Relaxed structures from a DFT study of the asymmetric 64° grain boundary (-1 -3 5)/(-2 0 1) in MnP-type NiSi

They can include metastable forms and reference structures, such as a clean host or a free molecule. Learned potentials proposed many of the starting structures, and made any amorphous part.

A form of the boundary (170 Ni and 170 Si atoms), relaxed in r2SCAN:
340
Lattice="10.0638 0 0.0004 -0.0565 12.1828 -0.0074 -3.8258 4.4971 33.1464" pbc="T T T"
Si 8.409 5.117 0.005
Si 1.262 0.354 0.11
Ni 3.884 6.84 0.149
Ni 4.808 9.328 0.257
Ni 2.523 10.675 0.514
Ni 3.49 1.004 0.561
Si 6.125 7.459 0.639
Si 5.773 0.779 0.769
Si 9.059 2.697 0.838
Ni 1.285 2.482 0.934
Si 8.645 8.162 0.901
Ni 2.195 4.985 0.991
Ni -0.102 6.321 1.326
Si 3.531 3.141 1.359
Ni 0.812 8.804 1.352
Si 3.105 8.593 1.562
Si 6.371 10.542 1.616
Si 6.058 3.812 1.654
Ni 8.651 10.294 1.681
Ni 9.667 0.603 1.803
Ni 7.355 1.959 2.129
Si 0.837 10.92 2.12
Ni 8.273 4.431 2.221
Si 0.516 4.252 2.346
Si 3.749 6.177 2.355
Si 3.37 11.678 2.418
Ni 6.043 5.941 2.477
Ni 6.975 8.432 2.545
Ni 4.668 9.822 2.9
Si 8.266 6.54 3.003
Ni 5.599 12.312 2.982
Si 7.929 12.091 3.135
Ni 3.39 1.642 3.162
Si 1.11 1.866 3.159
Si 0.723 7.283 3.24
Ni 4.378 4.105 3.268
Ni 2.052 5.481 3.666
Si 5.663 2.241 3.752
Si 5.278 7.731 3.813
Ni 2.985 7.911 3.794
Ni 0.729 9.4 3.945
Si 8.484 9.614 3.882
Ni 1.648 11.919 3.982
Si 8.217 2.881 4.098
Si 2.958 10.048 4.516
Ni -0.482 1.104 4.616
Ni 0.438 3.593 4.57
Si 2.803 3.455 4.731
Si 5.917 5.317 4.705
Ni 8.225 5.01 4.929
Ni 9.068 7.533 4.888
Si 5.475 10.839 4.858
Ni 6.78 8.944 5.246
Si 3.257 0.921 5.32
Si 0.354 5.73 5.338
Si 0.001 11.067 5.346
Ni 7.775 11.348 5.279
Ni 6.426 3.202 5.704
Si 2.847 6.445 5.707
Ni 5.453 12.945 5.657
Ni 5.03 7.208 5.987
Si 7.766 1.232 6.192
Ni 4.342 4.756 6.212
Si 7.305 6.829 6.202
Si 0.596 8.711 6.168
Ni 3.689 11.082 6.417
Ni 1.381 12.484 6.416
Ni 2.922 8.623 6.544
Si 0.528 2.399 6.573
Ni 1.818 4.401 6.635
Si 4.257 2.578 6.791
Si 5.142 9.374 6.925
Si 8.374 3.893 6.975
Si 7.773 9.879 7.204
Ni 1.152 6.817 7.257
Ni -0.853 11.655 7.384
Ni 8.937 7.866 7.513
Si 1.728 10.448 7.482
Si 5.985 4.102 7.799
Ni 6.189 1.733 7.903
Ni 2.396 2.051 7.997
Ni 8.863 1.895 8.067
Si 4.961 6.229 8.122
Si 4.055 12.626 8.096
Si -0.576 5.7 8.355
Ni 7.233 6.138 8.427
Si 7.345 12.087 8.646
Si 0.676 12.843 8.587
Si 2.086 5.353 8.701
Ni 3.891 4.051 8.783
Ni 6.15 10.116 8.817
Ni 0.46 3.703 8.87
Si 3.613 8.119 8.865
Si 0.485 8.408 9.024
Ni 3.705 10.446 8.975
Ni 7.693 3.801 9.135
Si 7.358 8.287 9.088
Ni 0.648 10.645 9.4
Ni 5.45 12.456 9.929
Si 5.696 2.691 9.973
Ni 2.436 12.541 10.019
Si 2.333 2.731 10.116
Ni -1.016 12.47 10.091
Ni 2.064 7.056 10.246
Ni 5.626 7.075 10.233
Si -0.986 2.535 10.32
Ni -1.124 7.029 10.3
Si 3.913 5.596 10.549
Si 0.481 5.412 10.649
Si 7.271 5.469 10.681
Si -1.113 10.412 10.94
Si 2.3 10.445 10.909
Si 5.473 10.409 10.948
Ni 3.846 8.821 11.102
Ni 7.265 8.923 11.225
Ni 0.569 8.89 11.272
Si 7.229 13.16 11.35
Ni 4.035 3.475 11.442
Si 0.691 13.211 11.439
Si 3.979 13.342 11.421
Ni 0.679 3.386 11.594
Ni 7.278 3.354 11.554
Ni 2.286 5.34 12.294
Ni 5.589 5.348 12.275
Ni -1.115 5.306 12.353
Si 2.246 7.675 12.44
Si 5.577 7.695 12.407
Si -1.127 7.675 12.461
Ni -1.108 12.048 12.632
Ni 2.301 12.049 12.629
Ni 5.585 12.041 12.602
Si 3.927 10.454 12.934
Si 7.27 10.512 12.923
Si 0.578 10.52 12.951
Si -1.073 3.224 13.233
Si 2.348 3.267 13.223
Si 5.635 3.291 13.236
Ni 7.242 13.889 13.543
Ni 0.592 13.902 13.592
Ni 3.946 13.903 13.584
Si 0.589 6.068 13.708
Si 3.94 6.087 13.713
Si 7.26 6.083 13.706
Ni 0.57 8.427 13.838
Ni 7.256 8.431 13.837
Ni 3.928 8.413 13.859
Ni 5.602 10.349 14.646
Ni -1.125 10.364 14.639
Ni 2.251 10.351 14.646
Si -1.124 12.728 14.773
Si 2.258 12.709 14.787
Si 5.591 12.693 14.784
Ni -1.092 4.879 14.925
Ni 2.269 4.891 14.931
Ni 5.623 4.899 14.946
Si 7.292 3.342 15.27
Si 0.6 3.353 15.266
Si 3.959 3.351 15.273
Si -1.11 8.289 15.529
Si 2.25 8.276 15.543
Si 5.612 8.281 15.557
Ni 0.571 6.743 15.876
Ni 3.935 6.745 15.892
Ni 7.286 6.745 15.879
Si 0.561 11.1 16.022
Si 3.928 11.099 16.042
Si 7.28 11.103 16.047
Ni 0.563 13.455 16.159
Ni 3.917 13.455 16.18
Ni 7.261 13.454 16.173
Ni -1.079 3.226 16.967
Ni 2.265 3.225 16.959
Ni 5.619 3.225 16.981
Si -1.098 5.577 17.093
Si 2.254 5.581 17.098
Si 5.621 5.58 17.118
Ni 2.247 9.935 17.248
Ni -1.105 9.935 17.26
Ni 5.611 9.937 17.264
Si 0.569 8.399 17.583
Si 3.931 8.404 17.597
Si 7.292 8.39 17.611
Si -1.111 13.337 17.87
Si 2.223 13.329 17.867
Si 5.582 13.327 17.874
Ni 0.558 11.781 18.194
Ni 3.912 11.789 18.209
Ni 7.274 11.801 18.215
Si 0.591 3.987 18.356
Si 3.924 3.971 18.352
Si 7.306 3.952 18.366
Ni 0.58 6.331 18.493
Ni 3.931 6.329 18.493
Ni 7.306 6.316 18.5
Ni -1.074 8.248 19.302
Ni 2.253 8.267 19.28
Ni 5.612 8.253 19.301
Si -1.078 10.597 19.433
Si 2.242 10.593 19.426
Si 5.593 10.612 19.431
Ni 5.59 2.778 19.547
Ni -1.06 2.79 19.597
Ni 2.236 2.777 19.555
Si 0.546 13.389 19.903
Si 3.834 13.413 19.916
Si 7.254 13.456 19.906
Si -1.089 6.168 20.216
Si 2.255 6.226 20.206
Si 5.603 6.16 20.188
Ni 0.597 4.638 20.537
Ni 3.88 4.63 20.511
Ni 7.29 4.631 20.507
Si 0.604 8.985 20.732
Si 3.935 9.005 20.699
Si 7.308 9.005 20.678
Ni 3.896 11.34 20.845
Ni 7.297 11.374 20.787
Ni 0.592 11.332 20.864
Ni 5.502 13.294 21.546
Ni -1.097 13.326 21.586
Si 2.203 3.338 21.719
Si 5.491 3.469 21.7
Ni 2.147 13.205 21.698
Si -1.047 3.52 21.79
Ni -1.084 7.757 21.914
Ni 5.613 7.79 21.867
Ni 2.335 7.859 22.038
Si 3.882 6.234 22.23
Si 0.708 6.271 22.191
Si 7.295 6.268 22.199
Si -1.09 11.211 22.458
Si 5.701 11.268 22.49
Si 2.269 11.084 22.591
Ni 7.306 9.651 22.839
Si 7.167 14.145 22.819
Ni 0.556 9.605 22.906
Ni 4.117 9.624 22.894
Ni 7.198 4.21 23.048
Si 3.848 13.949 23.024
Ni 3.746 4.139 23.12
Ni 0.731 4.224 23.211
Si 0.485 13.989 23.167
Ni 5.533 6.034 23.739
Ni -1.511 12.879 24.004
Si 5.697 8.272 24.115
Si -1.176 8.393 24.052
Ni 2.477 6.234 24.164
Ni 0.032 6.564 24.323
Si 2.569 8.561 24.274
Ni 5.721 12.977 24.27
Si 4.095 11.327 24.438
Ni 2.29 12.628 24.356
Si -1.164 4.592 24.493
Si 5.505 3.837 24.552
Ni -1.051 10.542 24.712
Si 6.758 10.98 24.785
Si 2.127 4.053 25.043
Si 1.22 10.451 25.017
Ni 3.786 14.629 25.142
Ni -2.681 14.784 25.073
Ni -0.007 14.947 25.236
Si 0.197 12.578 25.34
Ni -2.756 8.814 25.626
Si 4.453 6.232 25.658
Ni 7.035 5.025 25.755
Si -1.592 6.801 25.936
Ni 5.029 9.863 25.883
Si 1.039 7.306 26.214
Si -2.192 12.787 26.164
Si 1.924 14.102 26.349
Ni 4.364 12.279 26.504
Ni 3.26 8.057 26.596
Si 5.654 14.281 26.567
Ni 4.8 4.196 26.723
Ni 2.492 5.598 26.723
Si -1.123 9.851 26.937
Ni 1.84 11.924 26.927
Si -1.584 15.448 26.948
Si 5.586 7.969 26.971
Ni 1.152 9.471 27.152
Si 3.334 10.235 27.433
Ni -0.245 13.477 27.436
Ni 0.728 3.735 27.482
Si 6.18 5.613 27.793
Si 5.827 10.95 27.801
Si 2.924 15.759 27.82
Ni -1.593 5.331 27.861
Ni -0.599 7.736 27.894
Ni -2.043 11.67 28.211
Si 0.706 5.841 28.282
Ni -2.887 9.147 28.252
Si 0.265 11.362 28.434
Si 3.379 13.225 28.409
Ni 6.664 15.576 28.523
Si 3.224 6.632 28.623
Ni 5.744 13.087 28.569
Si -2.036 13.798 29.042
Ni 4.534 4.761 29.158
Ni 5.453 7.28 29.195
Si -2.303 7.066 29.257
Ni 3.196 8.769 29.345
Si 0.904 8.949 29.326
Si 0.518 14.439 29.387
Ni 4.129 11.199 29.473
Si 5.458 9.397 29.9
Ni 1.803 12.575 29.872
Si -1.747 4.589 30.004
Si 5.072 14.814 29.98
Ni 2.792 15.037 29.977
Si -2.084 10.14 30.136
Ni 0.583 4.367 30.158
Ni 1.513 6.858 30.239
Ni -0.794 8.248 30.595
Si 2.811 5.002 30.721
Ni 0.138 10.739 30.663
Si 2.432 10.503 30.785
Si 5.665 12.428 30.794
Ni -2.091 12.249 30.919
Si 5.344 5.76 31.02
Ni -1.173 14.721 31.011
Ni -3.485 16.077 31.337
Si -0.19 6.138 31.523
Ni -2.47 6.386 31.459
Si 0.124 12.867 31.485
Si 3.077 8.087 31.577
Ni 5.37 7.875 31.788
Ni 6.283 10.359 31.813
Si 2.651 13.539 31.78
Ni 3.987 11.695 32.148
Si -2.463 8.518 32.238
Ni 4.897 14.198 32.205
Si -2.878 13.983 32.301
Si 0.408 15.901 32.37
Si 0.056 9.221 32.501
Ni 3.659 6.005 32.626
Ni 2.691 15.676 32.578
Ni 1.373 7.352 32.882
Ni 2.297 9.84 32.99
Si 4.919 16.326 33.029
Si -2.228 11.563 33.135

A form of the boundary (170 Ni and 170 Si atoms), relaxed in r2SCAN:
340
Lattice="10.0638 0 0.0056 -0.0565 12.1828 -0.0014 -3.8057 4.5252 33.2434" pbc="T T T"
Si 8.407 5.122 0.007
Si 1.266 0.355 0.118
Ni 3.889 6.837 0.153
Ni 4.8 9.328 0.246
Ni 2.53 10.676 0.521
Ni 3.495 1.006 0.574
Si 6.125 7.466 0.644
Si 5.775 0.775 0.785
Si 9.052 2.706 0.842
Ni 1.277 2.489 0.926
Si 8.643 8.153 0.916
Ni 2.198 4.981 0.996
Ni -0.099 6.319 1.337
Si 3.526 3.131 1.388
Ni 0.813 8.804 1.358
Si 3.107 8.585 1.565
Si 6.364 10.529 1.613
Si 6.057 3.818 1.675
Ni 8.651 10.29 1.68
Ni 9.672 0.612 1.801
Ni 7.356 1.967 2.137
Si 0.843 10.925 2.117
Ni 8.275 4.444 2.229
Si 0.516 4.244 2.354
Si 3.759 6.169 2.358
Si 3.385 11.684 2.429
Ni 6.052 5.942 2.488
Ni 6.979 8.431 2.55
Ni 4.66 9.821 2.906
Si 8.276 6.55 3.041
Ni 5.617 12.307 3.001
Si 1.135 1.866 3.147
Si 7.931 12.087 3.106
Ni 3.41 1.635 3.221
Si 0.739 7.28 3.243
Ni 4.379 4.097 3.291
Ni 2.056 5.463 3.651
Si 5.675 2.242 3.778
Si 5.278 7.724 3.815
Ni 2.994 7.905 3.792
Ni 0.748 9.404 3.938
Si 8.496 9.595 3.882
Ni 1.669 11.926 3.977
Si 8.214 2.913 4.097
Ni -0.486 1.132 4.593
Ni 0.455 3.564 4.588
Si 2.95 10.046 4.553
Si 5.919 5.322 4.726
Si 2.808 3.459 4.77
Ni 9.12 7.525 4.941
Si 5.472 10.834 4.86
Ni 8.224 5.02 4.955
Ni 6.789 8.932 5.221
Si -0.068 11.135 5.211
Si 0.367 5.683 5.315
Ni 7.739 11.399 5.254
Si 3.257 0.903 5.39
Ni 6.431 3.214 5.735
Si 2.835 6.404 5.71
Ni 5.466 12.948 5.675
Ni 5.027 7.181 5.989
Si 7.787 1.297 6.18
Ni 4.342 4.735 6.23
Si 7.337 6.862 6.244
Si 0.589 8.83 6.18
Ni 1.384 12.375 6.425
Ni 2.901 8.599 6.504
Ni 3.752 11.062 6.465
Si 0.508 2.321 6.594
Ni 1.816 4.358 6.697
Si 4.25 2.563 6.869
Si 5.135 9.3 6.892
Si 8.361 3.933 7.016
Ni 1.059 6.843 7.168
Si 7.632 9.944 7.151
Ni -0.314 10.636 7.352
Ni 8.935 8.026 7.601
Si 1.954 10.367 7.653
Si 5.963 4.114 7.846
Ni 6.22 1.735 7.922
Ni 2.354 1.966 8.026
Ni 8.864 1.918 8.105
Si 4.926 6.265 8.154
Si 4.081 12.622 8.18
Si -0.607 5.795 8.394
Ni 7.208 6.218 8.467
Si 0.564 12.663 8.495
Si 7.496 12.092 8.564
Si 2.071 5.503 8.705
Ni 6.076 10.26 8.724
Ni 3.827 4.095 8.789
Ni 0.453 3.801 8.904
Si 3.647 8.169 9.005
Si 0.567 8.35 9.125
Si 7.255 8.392 9.14
Ni 3.721 10.514 9.142
Ni 7.694 3.86 9.168
Ni 0.729 10.603 9.538
Si 5.717 2.697 9.997
Ni 5.533 12.479 9.968
Si 2.314 2.739 10.119
Ni -0.99 12.472 10.147
Ni 2.347 12.569 10.078
Si -0.971 2.565 10.332
Ni -1.14 7.104 10.327
Ni 5.629 7.092 10.298
Ni 2.131 7.081 10.379
Si 3.921 5.594 10.593
Si 0.493 5.48 10.683
Si 7.28 5.507 10.726
Si -1.084 10.415 11.003
Si 5.537 10.42 10.962
Si 2.339 10.471 11.044
Ni 3.898 8.848 11.227
Ni 7.294 8.927 11.304
Ni 0.598 8.899 11.375
Si 7.264 13.189 11.404
Si 3.982 13.334 11.421
Ni 4.038 3.477 11.452
Si 0.679 13.255 11.5
Ni 0.684 3.432 11.617
Ni 7.298 3.382 11.587
Ni 5.598 5.362 12.323
Ni -1.1 5.335 12.389
Ni 2.299 5.365 12.359
Si -1.108 7.689 12.518
Si 2.276 7.704 12.547
Si 5.605 7.708 12.475
Ni 5.609 12.068 12.642
Ni -1.098 12.071 12.693
Ni 2.316 12.084 12.692
Si 0.588 10.548 13.03
Si 3.966 10.49 12.999
Si 7.283 10.528 12.979
Si -1.056 3.252 13.275
Si 2.36 3.285 13.254
Si 5.645 3.304 13.267
Ni 0.606 13.93 13.644
Ni 3.959 13.921 13.606
Ni 7.258 13.916 13.59
Si 0.598 6.084 13.763
Si 3.961 6.106 13.772
Si 7.277 6.095 13.758
Ni 0.581 8.447 13.909
Ni 3.964 8.441 13.932
Ni 7.279 8.448 13.901
Ni -1.108 10.39 14.702
Ni 2.275 10.378 14.711
Ni 5.624 10.377 14.706
Si 2.278 12.739 14.847
Si 5.606 12.722 14.827
Si -1.106 12.755 14.833
Ni -1.076 4.899 14.977
Ni 2.287 4.908 14.977
Ni 5.641 4.912 14.993
Si 0.616 3.374 15.317
Si 3.974 3.363 15.31
Si 7.312 3.362 15.317
Si -1.095 8.314 15.589
Si 2.27 8.299 15.597
Si 5.637 8.306 15.619
Ni 0.587 6.763 15.928
Ni 3.957 6.768 15.945
Ni 7.306 6.762 15.931
Si 0.582 11.127 16.083
Si 3.948 11.126 16.105
Si 7.297 11.131 16.106
Ni 0.583 13.479 16.221
Ni 3.937 13.479 16.237
Ni 7.276 13.48 16.227
Ni -1.075 3.228 17.021
Ni 2.265 3.229 17.01
Ni 5.619 3.229 17.027
Si -1.095 5.577 17.142
Si 2.254 5.582 17.142
Si 5.62 5.581 17.164
Ni -1.104 9.946 17.316
Ni 2.245 9.94 17.303
Ni 5.615 9.945 17.319
Si 0.565 8.402 17.629
Si 3.931 8.409 17.651
Si 7.297 8.394 17.658
Si -1.11 13.346 17.93
Si 2.227 13.345 17.937
Si 5.585 13.334 17.931
Ni 0.561 11.796 18.255
Ni 3.915 11.8 18.271
Ni 7.278 11.809 18.27
Si 0.596 3.986 18.42
Si 3.924 3.969 18.401
Si 7.308 3.953 18.415
Ni 0.578 6.331 18.542
Ni 3.927 6.33 18.537
Ni 7.309 6.318 18.546
Ni -1.077 8.26 19.346
Ni 2.237 8.267 19.316
Ni 5.62 8.261 19.339
Si -1.076 10.613 19.49
Si 2.241 10.602 19.475
Si 5.604 10.624 19.484
Ni 2.243 2.787 19.642
Ni 5.596 2.778 19.603
Ni -1.057 2.792 19.657
Si 0.557 13.404 19.98
Si 3.842 13.423 19.994
Si 7.257 13.456 19.973
Si 2.235 6.218 20.248
Si 5.613 6.16 20.217
Si -1.082 6.18 20.269
Ni 0.592 4.64 20.605
Ni 3.885 4.624 20.556
Ni 7.3 4.637 20.555
Si 3.925 9.004 20.7
Si 7.309 9.019 20.729
Si 0.596 9 20.773
Ni 0.603 11.346 20.924
Ni 3.903 11.343 20.889
Ni 7.302 11.373 20.859
Ni 5.518 13.276 21.631
Si 5.522 3.453 21.747
Ni -1.097 13.326 21.661
Si 2.219 3.374 21.826
Si -1.062 3.519 21.844
Ni 2.164 13.231 21.796
Ni -1.093 7.781 21.944
Ni 5.604 7.809 21.873
Ni 2.304 7.86 22.02
Si 3.863 6.237 22.204
Si 7.286 6.293 22.245
Si 0.665 6.288 22.285
Si -1.078 11.201 22.522
Si 5.708 11.228 22.565
Si 2.281 11.114 22.655
Ni 0.572 9.616 22.95
Ni 4.07 9.627 22.869
Ni 7.342 9.604 22.92
Si 7.173 14.143 22.915
Ni 7.192 4.236 23.101
Si 3.888 13.969 23.128
Ni 3.854 4.139 23.17
Ni 0.669 4.229 23.28
Si 0.484 14.011 23.25
Ni 5.472 6.105 23.71
Ni 2.48 6.194 24.105
Si -1.054 8.316 24.107
Si 5.635 8.358 24.123
Ni -1.493 12.848 24.079
Si 2.554 8.539 24.243
Ni 5.748 12.907 24.344
Ni 0.125 6.448 24.524
Si 4.131 11.205 24.542
Ni 2.374 12.613 24.458
Si -1.295 4.616 24.684
Si 5.637 4.045 24.752
Ni -1.006 10.49 24.78
Si 6.808 10.913 24.853
Si 2.12 4.086 25.067
Si 1.276 10.443 25.094
Ni -2.663 14.79 25.142
Ni 3.847 14.742 25.222
Ni -0.018 14.973 25.325
Si 0.239 12.594 25.402
Si 4.248 6.341 25.595
Ni -2.734 8.682 25.646
Ni 6.516 6.072 25.895
Si -1.43 6.764 26.097
Ni 5.143 9.865 26.08
Si -2.159 12.775 26.232
Si 1.067 7.408 26.356
Si 1.952 14.145 26.378
Ni 4.386 12.35 26.551
Ni 3.3 8.109 26.744
Si 5.694 14.387 26.653
Ni 4.817 4.333 26.822
Ni 2.45 5.646 26.783
Si -1.135 9.846 27.003
Ni 1.86 11.973 27.017
Si 5.612 7.878 27.068
Si -1.586 15.411 27.068
Ni 1.174 9.527 27.258
Si 3.366 10.304 27.538
Ni -0.23 13.494 27.512
Ni 0.735 3.76 27.572
Si 5.835 11.025 27.933
Si 2.945 15.805 27.858
Ni -1.537 5.309 27.994
Si 6.269 5.573 28.036
Ni -0.587 7.776 28.027
Ni -2.918 9.183 28.307
Ni -2.023 11.688 28.292
Si 0.729 5.874 28.388
Si 0.283 11.386 28.522
Si 3.394 13.249 28.477
Si 3.251 6.662 28.695
Ni 5.746 13.144 28.66
Ni 6.687 15.576 28.654
Si -2.013 13.795 29.15
Ni 4.533 4.782 29.27
Ni 5.454 7.304 29.31
Si -2.295 7.113 29.366
Si 0.923 8.984 29.433
Ni 3.207 8.803 29.455
Si 0.527 14.466 29.469
Ni 4.145 11.245 29.596
Si 5.462 9.428 30.005
Ni 1.823 12.611 29.957
Ni 2.792 15.073 30.027
Si -1.73 4.621 30.142
Si 5.067 14.842 30.101
Ni 0.585 4.401 30.246
Si -2.075 10.158 30.207
Ni 1.542 6.887 30.342
Ni -0.777 8.277 30.697
Si 2.816 5.024 30.819
Ni 0.15 10.766 30.76
Si 2.443 10.539 30.889
Si 5.686 12.464 30.893
Ni -2.073 12.264 31.018
Si 5.358 5.783 31.13
Ni -1.155 14.741 31.111
Ni -3.47 16.096 31.447
Si -0.163 6.179 31.634
Ni -2.45 6.418 31.568
Si 0.145 12.89 31.573
Si 3.095 8.123 31.683
Ni 5.389 7.904 31.89
Ni 6.301 10.389 31.91
Si 2.675 13.577 31.859
Si -2.441 8.555 32.331
Ni 4.004 11.727 32.252
Ni 4.925 14.219 32.322
Si -2.851 14.002 32.406
Si 0.427 15.933 32.463
Si 0.077 9.242 32.604
Ni 3.671 6.032 32.727
Ni 2.707 15.702 32.673
Ni 1.401 7.38 33.001
Ni 2.313 9.871 33.095
Si 4.935 16.353 33.129
Si -2.206 11.586 33.24
